Relaxed structures from a DFT study of interstitial H near the interface of amorphous Al2O3 on amorphous InGa3Zn2O8

They can include metastable forms and reference structures, such as a clean host or a free molecule. Learned potentials proposed many of the starting structures, and made any amorphous part.

A periodic cell (Al52Ga30HIn10O158Zn20, charge +1), relaxed in r2SCAN:
271
Lattice="11 0 0 0 11 0 0 0 25.3497" pbc="T T T"
O 7.865 9.334 0.243
Ga 8.36 3.99 0.315
O 0.292 9.908 0.329
In 2.494 3.892 0.44
Zn 7.496 0.268 0.632
Zn 3.59 0.683 0.723
O 5.593 7.146 0.732
Ga 5.521 5.199 0.956
Ga 3.413 7.316 1.028
Ga 9.589 9.109 0.982
O 5.804 3.189 1.193
O 3.662 5.446 1.174
O 8.941 5.538 1.173
O 1.507 7.728 1.223
In 10.986 6.201 1.29
O 3.004 2.294 1.699
O 8.962 2.863 1.654
Zn 10.907 2.881 1.726
O 3.296 10.088 1.742
O 0.362 1.012 1.799
Zn 1.453 9.676 1.942
O 8.98 10.563 2.142
O 6.261 0.34 2.158
O 0.785 4.468 2.34
O 9.87 7.808 2.362
Ga 6.039 2.083 2.607
O 6.005 5.485 2.795
Zn 8.306 6.424 2.812
O 3.928 7.807 2.786
O 7.237 8.007 3.079
Ga 10.281 0.376 3.179
Zn 8.674 3.669 3.34
Ga 5.618 7.262 3.318
Ga 2.824 2.01 3.473
Ga 3.862 9.864 3.462
In 7.281 10.022 3.459
O 0.381 9.839 3.623
O 4.654 2.531 3.863
Zn 4.77 4.559 3.902
O 0.96 6.72 3.882
O 7.263 2.422 3.955
Ga 10.726 8.077 3.987
O 2.874 0.343 4.141
Ga 1.274 4.814 4.09
O 10.004 1.867 4.287
O 8.719 5.252 4.331
Zn 2.806 7.135 4.341
O 5.427 9.792 4.414
O 1.754 2.947 4.592
O 3.115 5.208 4.687
O 8.665 10.678 4.922
O 2.963 8.914 5.045
Zn 1.618 10.352 5.141
Ga 8.317 1.516 5.225
O 5.17 7.226 5.153
Ga 5.503 2.443 5.557
O 5.91 4.255 5.618
O 10.048 7.998 5.657
O 0.531 4.704 5.836
Zn 10.711 2.913 5.864
Ga 4.637 8.857 5.976
O 6.672 1.156 6.153
In 7.808 5.003 6.234
Zn 4.81 5.849 6.385
O 8.763 2.879 6.494
In 2.45 3.853 6.535
Zn 10.759 6.325 6.61
O 4.056 2.424 6.731
In 9.117 9.567 6.685
O 0.577 10.303 6.703
O 4.54 10.451 7.007
O 7.087 9.155 7.21
O 0.957 2.457 7.437
Ga 6.319 10.806 7.402
O 9.195 5.758 7.503
O 1.35 7.054 7.483
O 6.319 6.009 7.632
Zn 1.529 0.601 7.747
O 3.661 5.082 7.738
O 4.228 8.048 7.776
Ga 0.872 8.751 7.771
O 8.841 0.255 8.059
Ga 4.445 1.909 8.444
In 8.022 2.216 8.449
O 10.124 8.866 8.46
O 6.121 1.155 8.72
Zn 2.921 6.713 8.671
Ga 3.865 9.779 8.679
In 6.187 7.812 8.769
O 3.138 0.74 8.901
Ga 5.446 4.821 8.916
O 2.038 9.508 8.931
O 7.127 3.994 9.071
Ga 0.366 2.736 9.205
Zn 8.786 5.121 9.255
O 9.64 3.212 9.502
O 5.489 9.686 9.642
O 0.244 0.876 9.712
O 4.513 3.284 9.658
O 1.639 3.947 9.783
Ga 9.589 10.926 9.753
O 4.876 6.293 9.934
Ga 9.517 7.887 9.878
O 7.799 7.287 9.96
O 10.119 6.233 10.335
Zn 1.899 0.051 10.362
Zn 6.293 0.23 10.571
O 8.208 0.982 10.557
O 2.219 6.932 10.63
Ga 3.094 3.337 10.807
O 9.794 9.463 10.949
In 0.815 5.42 11.117
O 3.003 9.846 11.337
O 2.448 1.767 11.54
In 9.127 2.591 11.615
Zn 7.799 6.301 11.706
Ga 4.38 6.385 11.713
O 10.985 3.542 11.936
Ga 2.214 8.328 11.882
O 5.309 1.047 12.045
O 3.504 4.682 12.024
O 8.22 4.467 12.124
O 6.04 6.907 12.374
Zn 3.664 0.206 12.536
O 10.288 1.131 12.819
Ga 1.074 1.579 12.812
Ga 9.841 9.078 12.771
O 8.483 7.823 12.94
O 3.485 7.49 12.979
O 0.636 8.334 12.953
O 0.68 5.64 13.238
Ga 6.17 1.899 13.382
O 1.95 0.089 13.524
Ga 6.715 8.251 13.477
O 8.02 2.149 13.615
O 5.972 3.708 13.644
Al 0.058 4.071 13.637
O 6.567 10.044 13.743
Al 7.818 4.097 13.803
Zn 4.088 4.165 13.752
O 1.286 2.887 14.066
Al 0.747 7.054 14.216
O 9.709 10.035 14.333
Ga 9.443 0.967 14.55
O 9.564 4.093 14.582
O 7.502 5.602 14.775
Al 3.75 7.518 14.798
O 4.21 5.724 15.018
O 5.52 1.378 15.094
O 5.792 7.622 15.056
O 3.351 9.308 15.102
O 10.35 7.279 15.229
Al 1.997 10.498 15.16
O 2.101 6.815 15.266
Al 6.49 10.863 15.274
O 3.297 3.452 15.503
Al 5.888 5.793 15.598
Al 8.808 6.481 15.665
Al 1.476 2.545 15.838
Al 9.96 8.991 15.77
O 8.098 0.364 15.877
O 10.559 1.925 15.867
Al 2.571 5.159 15.889
O 2.3 0.987 16.046
Al 4.803 2.702 16.149
O 0.873 4.311 16.142
O 8.323 8.208 16.075
O 0.628 9.697 16.066
Al 9.881 3.585 16.354
O 5.845 4.126 16.454
O 5.768 9.827 16.477
Al 6.616 8.23 16.674
Al 4.1 9.389 16.725
O 8.179 2.873 16.894
O 9.019 5.223 16.943
O 4.177 7.677 17.021
O 6.731 6.377 17.153
Al 7.363 4.393 17.332
Al 8.067 1.21 17.449
O 2.698 5.354 17.639
O 2.944 10.235 17.629
O 4.385 1.967 17.657
O 1.619 2.573 17.819
Al 1.188 9.657 17.79
Al 2.748 1.061 17.926
O 10.384 3.489 18.2
Al 1.209 4.417 18.196
Al 3.031 7.011 18.169
O 1.583 7.998 18.188
O 6.627 0.633 18.296
O 10.315 9.05 18.314
O 0.077 5.856 18.418
O 6.943 8.556 18.4
O 9.451 0.812 18.487
O 0.972 0.231 18.613
Al 0.015 1.824 18.561
Al 9.549 5.022 18.865
Al 7.18 6.857 18.889
Al 0.044 7.503 18.988
O 7.593 4.671 19.06
Al 5.214 1.564 19.202
Al 6.446 10.066 19.318
Al 9.527 10.257 19.415
O 8.803 6.786 19.621
O 3.44 0.963 19.662
O 4.818 9.296 19.65
O 3.471 6.865 19.844
O 5.882 6.333 19.932
O 1.819 4.395 20.076
O 6.068 2.814 20.213
O 7.994 10.1 20.233
O 0.521 1.936 20.282
Al 1.077 0.175 20.505
O 5.684 0.382 20.538
Al 6.138 4.616 20.483
O 9.977 4.794 20.604
O 2.198 9.762 20.616
O 0.443 7.425 20.673
Al 4.991 7.793 20.653
Al 3.889 10.491 20.658
Al 3.007 5.521 20.844
O 10.517 10.364 20.829
Al 1.371 3.09 21.243
Al 8.74 5.874 21.207
O 4.418 4.565 21.344
H 8.807 2.663 21.444
Al 6.559 1.559 21.613
Al 0.303 5.763 21.604
Al 1.876 8.191 21.593
O 6.481 8.318 21.553
O 7.269 5.135 21.868
O 3.737 8.242 21.933
Al 7.604 9.579 21.9
O 8.35 1.981 21.959
O 1.993 6.28 22.076
O 2.754 2.488 22.248
O 1.08 0.463 22.293
O 0.558 4.079 22.443
O 9.804 6.394 22.526
O 3.958 10.954 22.483
Al 10.693 10.276 22.646
O 6.869 0.014 22.724
Al 4.204 3.417 22.687
O 9.122 9.223 22.795
O 5.727 2.528 22.859
Al 2.554 0.864 23.06
O 0.88 8.879 23.062
Al 6.665 5.765 23.44
O 5.051 6.288 23.445
Al 4.269 7.812 23.527
Al 9.296 7.657 23.613
Al 5.34 10.723 23.588
Al 8.873 1.859 23.71
O 10.116 0.609 23.989
O 9.384 3.55 24.125
Al 0.105 3.94 24.106
O 7.657 7.117 24.051
O 5.428 9.06 24.166
O 4.096 3.48 24.448
O 2.181 0.524 24.715
O 2.934 7.976 24.656
Al 5.764 2.564 24.763
O 6.736 4.582 24.812
Al 1.125 8.411 24.806
O 5.136 0.846 24.92
O 7.541 1.859 24.857
O 0.903 5.206 25.01
O 10.342 7.73 25.015
O 0.703 2.622 25.132
Al 6.644 8.165 25.109
Al 0.506 0.763 25.304

A periodic cell (Al52Ga30HIn10O158Zn20, charge -1), relaxed in r2SCAN:
271
Lattice="11 0 0 0 11 0 0 0 25.3497" pbc="T T T"
Ga 8.361 3.954 0.132
O 7.954 9.235 0.153
O 0.302 9.873 0.262
In 2.51 3.893 0.446
O 5.58 7.118 0.646
Zn 3.582 0.674 0.699
Ga 9.588 9.077 0.922
Ga 5.52 5.196 0.987
Ga 3.443 7.321 0.989
Zn 7.995 0.959 1.093
O 5.751 3.19 1.183
O 3.664 5.448 1.165
O 8.967 5.41 1.153
O 1.527 7.706 1.18
In 0.007 6.171 1.278
O 8.919 2.758 1.494
O 2.966 2.279 1.674
Zn 10.914 2.813 1.718
O 3.3 10.057 1.677
O 0.342 0.943 1.778
Zn 1.44 9.675 1.907
O 6.38 0.443 2.101
O 9.031 10.582 2.088
O 0.769 4.411 2.304
O 9.867 7.787 2.313
Ga 5.948 2.121 2.642
Zn 8.299 6.409 2.747
O 5.997 5.496 2.802
O 3.94 7.791 2.76
O 7.235 8.007 2.982
Zn 8.727 3.654 3.239
Ga 10.299 0.329 3.256
Ga 5.629 7.279 3.345
Ga 3.84 9.82 3.415
In 7.281 10.023 3.385
Ga 2.78 2 3.467
O 0.399 9.789 3.608
O 0.941 6.687 3.784
O 4.597 2.539 3.883
O 7.279 2.496 3.866
Zn 4.763 4.589 3.944
Ga 10.703 8.035 3.963
O 2.845 0.307 4.073
Ga 1.247 4.786 4.069
O 9.981 1.947 4.192
O 8.736 5.245 4.25
Zn 2.774 7.12 4.304
O 5.428 9.749 4.324
O 1.719 2.938 4.581
O 3.079 5.215 4.669
O 8.732 10.72 4.811
O 2.985 8.885 5.014
Zn 1.638 10.31 5.149
Ga 8.275 1.555 5.159
O 5.215 7.208 5.163
Ga 5.426 2.44 5.603
O 5.88 4.241 5.622
O 10.034 7.987 5.637
O 0.495 4.721 5.806
Zn 10.673 2.923 5.856
O 6.622 1.109 6.016
Ga 4.671 8.851 5.954
In 7.816 5.002 6.165
Zn 4.812 5.862 6.427
O 8.715 2.884 6.459
In 2.404 3.897 6.563
Zn 10.745 6.33 6.627
In 9.118 9.592 6.645
O 3.977 2.417 6.744
O 0.584 10.293 6.707
O 4.548 10.45 6.961
O 7.072 9.149 7.131
O 0.915 2.484 7.424
Ga 6.339 10.821 7.367
O 9.177 5.737 7.484
O 1.321 7.055 7.516
O 6.339 5.983 7.645
Zn 1.522 0.645 7.704
O 4.243 8.038 7.743
O 3.647 5.1 7.756
Ga 0.852 8.759 7.811
O 8.78 0.263 8.021
Ga 4.414 1.912 8.456
In 8.022 2.254 8.46
O 10.098 8.93 8.507
Ga 3.872 9.776 8.637
O 6.112 1.185 8.661
Zn 2.917 6.735 8.69
In 6.21 7.817 8.746
O 3.124 0.707 8.882
Ga 5.463 4.825 8.957
O 2.067 9.438 8.965
Ga 0.356 2.735 9.21
O 7.129 4.006 9.197
Zn 8.773 5.15 9.254
O 9.638 3.232 9.518
O 5.499 9.7 9.599
O 0.232 0.861 9.689
O 4.501 3.285 9.669
Ga 9.575 10.892 9.714
O 1.628 3.956 9.788
O 4.875 6.316 9.938
Ga 9.517 7.91 9.933
O 7.799 7.289 9.982
Zn 1.873 0.003 10.333
O 10.129 6.245 10.336
Zn 6.303 0.237 10.536
O 8.203 0.975 10.539
O 2.251 6.928 10.691
Ga 3.079 3.348 10.812
O 9.79 9.471 11.01
In 0.811 5.424 11.134
O 2.99 9.849 11.362
O 2.442 1.769 11.533
In 9.11 2.582 11.611
Zn 7.78 6.288 11.721
Ga 4.343 6.417 11.708
O 10.991 3.515 11.949
Ga 2.201 8.342 11.931
O 5.322 1.046 12.036
O 3.496 4.692 12.034
O 8.237 4.467 12.175
O 6.023 6.901 12.397
Zn 3.65 0.245 12.504
O 10.271 1.119 12.85
Ga 1.052 1.592 12.787
Ga 9.827 9.09 12.837
O 3.483 7.503 13.019
O 8.483 7.807 12.992
O 0.631 8.344 13.018
O 0.625 5.644 13.273
Ga 6.177 1.874 13.388
O 1.944 0.114 13.517
Ga 6.712 8.237 13.502
Al 0.034 4.057 13.643
O 8.016 2.127 13.652
O 5.98 3.684 13.692
Zn 4.111 4.171 13.74
Al 7.826 4.076 13.842
O 6.571 10.031 13.773
O 1.257 2.873 14.085
Al 0.722 7.053 14.264
O 9.701 10.028 14.422
Ga 9.444 0.954 14.58
O 9.562 4.042 14.612
O 7.506 5.59 14.808
Al 3.747 7.514 14.83
O 4.214 5.713 15.029
O 5.522 1.362 15.11
O 5.787 7.616 15.091
O 3.364 9.32 15.105
Al 2.005 10.497 15.132
O 2.097 6.793 15.284
O 10.359 7.287 15.327
Al 6.49 10.849 15.297
O 3.302 3.435 15.492
Al 5.888 5.791 15.618
Al 8.799 6.496 15.704
Al 1.467 2.524 15.84
O 8.083 0.365 15.919
O 10.558 1.905 15.937
Al 2.581 5.133 15.881
Al 9.967 9.004 15.903
O 0.679 9.691 16.047
O 2.306 0.971 16.052
Al 4.815 2.707 16.136
O 8.299 8.214 16.094
O 0.885 4.288 16.173
Al 9.882 3.588 16.395
O 5.845 4.129 16.489
O 5.766 9.82 16.513
Al 6.615 8.219 16.712
Al 4.094 9.392 16.73
O 8.157 2.883 16.941
O 9.047 5.202 16.934
O 4.118 7.678 17.006
O 6.733 6.374 17.179
Al 7.379 4.432 17.347
Al 8.046 1.224 17.467
O 4.381 1.952 17.636
O 2.729 5.325 17.627
O 2.946 10.22 17.66
O 1.624 2.543 17.83
Al 1.191 9.647 17.773
Al 2.752 1.043 17.913
Al 2.955 7.004 18.136
O 10.271 9.131 18.139
O 10.371 3.481 18.234
Al 1.252 4.37 18.197
O 1.49 7.976 18.197
O 6.617 0.622 18.326
O 6.941 8.551 18.441
O 9.418 0.842 18.531
Al 0.003 1.825 18.541
O 0.957 0.225 18.609
O 0.201 5.765 18.551
Al 9.56 5.081 18.941
Al 7.334 6.85 18.911
Al 10.844 7.462 18.927
O 7.614 4.762 19.08
O 9.076 6.884 19.105
Al 5.203 1.549 19.167
Al 6.453 10.055 19.343
Al 9.526 10.249 19.355
O 4.809 9.342 19.631
O 3.478 0.953 19.662
O 3.549 6.836 19.772
O 1.922 4.295 20.03
O 6.035 6.417 20.041
O 6.077 2.871 20.104
O 8.018 10.09 20.236
O 0.482 1.921 20.294
Al 1.06 0.172 20.488
Al 6.248 4.681 20.477
O 5.741 0.418 20.598
O 0.344 7.529 20.631
Al 4.987 7.815 20.615
O 2.188 9.774 20.581
O 9.904 4.765 20.683
Al 3.879 10.475 20.675
Al 3.043 5.491 20.764
O 10.501 10.357 20.79
H 9.049 1.844 21.229
Al 1.38 3.082 21.216
O 4.46 4.56 21.302
Al 6.537 1.745 21.451
Al 0.242 5.89 21.487
Al 1.857 8.187 21.518
O 6.348 8.485 21.592
O 8.336 1.963 21.876
O 1.963 6.288 21.913
O 3.7 8.264 21.873
Al 7.657 9.509 21.88
O 7.281 4.896 22.007
O 2.759 2.458 22.215
Al 9.036 4.735 22.214
O 1.089 0.405 22.285
O 0.555 4.071 22.396
O 3.995 10.939 22.494
Al 4.199 3.411 22.634
Al 10.725 10.158 22.596
O 9.907 6.238 22.663
O 9.166 9.077 22.703
O 5.731 2.507 22.806
O 7.085 10.982 22.887
Al 2.563 0.845 23.048
O 0.914 8.824 23.022
O 4.996 6.318 23.314
Al 6.574 5.746 23.428
Al 8.419 1.067 23.521
Al 4.274 7.865 23.468
Al 9.288 7.554 23.608
Al 5.396 10.74 23.613
O 9.318 3.959 23.838
O 10.003 0.399 23.877
O 7.627 7.051 23.995
Al 0.096 3.939 24.061
O 5.439 9.075 24.165
O 4.079 3.499 24.388
O 2.947 7.972 24.611
O 2.144 0.591 24.702
O 7.585 1.972 24.765
Al 5.73 2.61 24.752
O 6.656 4.561 24.791
Al 1.137 8.361 24.775
O 5.099 0.911 24.866
O 0.966 5.129 25.001
O 10.382 7.661 24.981
O 0.428 2.545 25.063
Al 6.674 8.161 25.091
Al 0.443 0.718 25.261

A periodic cell (Al52Ga30HIn10O158Zn20, charge +1), relaxed in HSE06:
271
Lattice="11 0 0 0 11 0 0 0 25.3497" pbc="T T T"
Ga 8.4 4.03 0.192
O 7.879 9.347 0.205
O 0.288 9.888 0.295
In 2.544 3.892 0.4
Zn 3.566 0.681 0.686
O 5.617 7.145 0.692
Zn 7.546 0.297 0.758
Ga 5.539 5.208 0.971
Ga 3.44 7.317 0.984
Ga 9.586 9.08 0.953
O 3.683 5.449 1.126
O 8.95 5.556 1.129
O 5.77 3.165 1.188
O 1.514 7.702 1.179
In 10.994 6.186 1.269
O 8.963 2.907 1.538
Zn 10.916 2.872 1.645
O 0.315 0.989 1.738
O 2.94 2.304 1.672
O 3.278 10.109 1.741
Zn 1.439 9.673 1.909
O 8.966 10.542 2.143
O 6.262 0.344 2.208
O 9.878 7.807 2.345
O 0.715 4.468 2.355
Ga 6.029 2.094 2.62
O 3.934 7.807 2.743
O 5.984 5.502 2.796
Zn 8.31 6.431 2.786
O 7.23 8.011 3.075
Ga 10.277 0.382 3.151
Zn 8.682 3.671 3.257
Ga 5.609 7.281 3.329
Ga 2.812 2.027 3.464
Ga 3.846 9.88 3.455
In 7.272 10.007 3.502
O 0.369 9.845 3.599
O 7.288 2.448 3.909
O 4.641 2.543 3.858
Zn 4.765 4.579 3.925
O 0.941 6.73 3.873
Ga 10.712 8.087 3.982
O 2.861 0.359 4.126
Ga 1.248 4.818 4.087
O 9.991 1.858 4.265
O 8.687 5.236 4.294
Zn 2.797 7.133 4.287
O 5.407 9.746 4.397
O 1.748 2.958 4.586
O 3.089 5.212 4.663
O 8.637 10.685 4.941
O 2.946 8.915 5.002
O 5.127 7.21 5.147
Zn 1.602 10.347 5.127
Ga 8.292 1.529 5.2
Ga 5.45 2.45 5.573
O 5.897 4.249 5.625
O 10.025 8.029 5.648
O 0.512 4.706 5.826
Zn 10.687 2.915 5.872
Ga 4.593 8.84 5.968
O 6.623 1.146 6.083
In 7.8 4.976 6.199
Zn 4.799 5.858 6.424
O 8.735 2.858 6.49
In 2.42 3.87 6.534
Zn 10.742 6.342 6.606
O 4.024 2.443 6.745
In 9.114 9.588 6.71
O 0.588 10.305 6.709
O 4.52 10.438 6.982
O 7.092 9.185 7.225
Ga 6.289 10.82 7.365
O 0.945 2.482 7.455
O 9.173 5.724 7.462
O 1.314 7.077 7.496
O 3.613 5.093 7.736
O 6.307 6.008 7.653
Zn 1.496 0.615 7.784
O 4.219 8.046 7.772
Ga 0.854 8.77 7.803
O 8.87 0.274 8.08
Ga 4.437 1.928 8.455
In 8.039 2.219 8.479
O 10.108 8.878 8.489
O 6.122 1.17 8.681
Zn 2.878 6.709 8.695
Ga 3.859 9.786 8.664
In 6.178 7.827 8.771
O 3.149 0.741 8.897
O 2.042 9.525 8.933
Ga 5.457 4.837 8.954
O 7.125 3.99 9.078
Ga 0.367 2.752 9.231
Zn 8.779 5.132 9.234
O 9.642 3.218 9.523
O 5.477 9.702 9.62
O 0.262 0.884 9.712
O 4.493 3.307 9.655
O 1.617 3.967 9.833
Ga 9.604 10.941 9.781
Ga 9.49 7.92 9.925
O 4.866 6.306 9.962
O 7.777 7.313 9.973
Zn 1.933 0.066 10.383
O 10.071 6.247 10.351
Zn 6.294 0.242 10.558
O 8.219 1.004 10.562
O 2.135 6.933 10.642
Ga 3.086 3.365 10.829
O 9.79 9.483 10.994
In 0.751 5.433 11.154
O 2.985 9.822 11.364
O 2.451 1.782 11.547
In 9.133 2.589 11.657
Zn 7.836 6.309 11.745
Ga 4.435 6.379 11.759
Ga 2.211 8.298 11.914
O 10.975 3.55 11.967
O 3.561 4.681 12.043
O 5.338 1.025 12.068
O 8.218 4.454 12.161
O 6.077 6.909 12.417
Zn 3.694 0.168 12.548
O 10.314 1.126 12.848
Ga 1.098 1.577 12.838
Ga 9.86 9.096 12.838
O 3.504 7.473 12.992
O 8.505 7.839 12.966
O 0.64 8.331 13
O 0.624 5.65 13.272
Ga 6.2 1.86 13.416
O 1.99 0.102 13.54
Ga 6.748 8.242 13.539
O 8.042 2.114 13.629
O 6.004 3.667 13.697
Al 0.051 4.063 13.673
Al 7.834 4.083 13.844
Zn 4.134 4.159 13.771
O 6.577 10.033 13.793
O 1.287 2.885 14.087
Al 0.723 7.054 14.269
O 9.723 10.036 14.413
Ga 9.461 0.959 14.586
O 9.563 4.036 14.609
O 7.522 5.599 14.806
Al 3.758 7.502 14.831
O 4.234 5.713 15.032
O 5.54 1.359 15.124
O 5.804 7.615 15.1
O 3.386 9.307 15.096
Al 2.031 10.491 15.164
O 2.11 6.781 15.264
O 10.355 7.29 15.318
Al 6.504 10.844 15.323
O 3.323 3.439 15.501
Al 5.905 5.792 15.631
Al 8.799 6.499 15.733
O 8.1 0.372 15.919
O 10.568 1.913 15.915
Al 1.474 2.531 15.853
Al 2.591 5.133 15.891
Al 9.979 9.005 15.898
O 0.69 9.681 16.046
O 2.313 0.98 16.054
O 8.309 8.224 16.091
Al 4.831 2.709 16.155
O 0.893 4.289 16.159
Al 9.889 3.584 16.401
O 5.867 4.13 16.492
O 5.777 9.811 16.528
Al 6.63 8.216 16.725
Al 4.106 9.373 16.731
O 8.174 2.882 16.948
O 9.062 5.196 16.94
O 4.117 7.661 17
O 6.762 6.373 17.178
Al 7.396 4.428 17.356
Al 8.064 1.225 17.473
O 4.392 1.952 17.647
O 2.726 5.324 17.632
O 2.945 10.216 17.632
O 1.631 2.544 17.829
Al 1.194 9.64 17.776
Al 2.763 1.04 17.913
Al 2.961 6.998 18.145
O 10.287 9.128 18.141
O 10.389 3.481 18.237
Al 1.259 4.367 18.21
O 1.5 7.974 18.212
O 6.632 0.626 18.33
O 9.44 0.842 18.525
O 6.943 8.537 18.452
O 0.973 0.222 18.611
Al 0.021 1.825 18.551
O 0.214 5.76 18.575
Al 9.571 5.082 18.948
Al 7.348 6.84 18.921
Al 10.855 7.46 18.938
O 7.621 4.764 19.088
O 9.089 6.88 19.1
Al 5.216 1.547 19.174
Al 6.462 10.053 19.339
Al 9.544 10.252 19.349
O 4.816 9.342 19.629
O 3.491 0.943 19.657
O 3.571 6.824 19.774
O 1.944 4.292 20.042
O 6.081 2.873 20.13
O 6.058 6.417 20.065
O 8.032 10.088 20.222
O 0.505 1.918 20.297
Al 1.071 0.167 20.484
Al 6.265 4.684 20.5
O 5.755 0.416 20.599
O 0.343 7.525 20.645
Al 5 7.818 20.612
O 2.198 9.768 20.594
O 9.902 4.771 20.694
Al 3.883 10.473 20.664
Al 3.061 5.488 20.777
O 10.511 10.356 20.787
H 9.06 1.866 21.236
Al 1.398 3.08 21.22
O 4.481 4.57 21.347
Al 6.556 1.735 21.454
Al 0.251 5.879 21.478
Al 1.86 8.178 21.52
O 6.346 8.506 21.6
O 8.353 1.99 21.884
O 1.967 6.283 21.913
O 3.704 8.244 21.877
Al 7.668 9.517 21.861
O 7.298 4.905 22.039
O 2.769 2.46 22.232
Al 9.053 4.719 22.232
O 1.091 0.402 22.281
O 0.55 4.064 22.392
O 3.998 10.948 22.485
Al 4.229 3.386 22.642
Al 10.733 10.159 22.584
O 9.935 6.214 22.695
O 9.169 9.084 22.702
O 5.756 2.472 22.832
O 7.11 10.99 22.872
Al 2.56 0.839 23.039
O 0.907 8.819 23.035
O 5.029 6.343 23.402
Al 8.449 1.096 23.513
Al 6.605 5.765 23.455
Al 4.273 7.877 23.474
Al 9.317 7.558 23.582
Al 5.404 10.747 23.567
O 10.019 0.397 23.873
O 9.317 3.941 23.871
O 7.652 7.096 24.016
Al 0.102 3.943 24.054
O 5.437 9.094 24.161
O 4.116 3.458 24.399
O 2.953 8.001 24.632
O 2.146 0.566 24.693
O 7.585 1.842 24.83
Al 5.772 2.568 24.769
O 6.696 4.575 24.826
Al 1.132 8.389 24.785
O 5.15 0.852 24.903
O 0.483 2.552 25.032
O 0.964 5.113 25.03
O 10.344 7.717 25.001
Al 6.656 8.174 25.074
Al 0.437 0.729 25.235
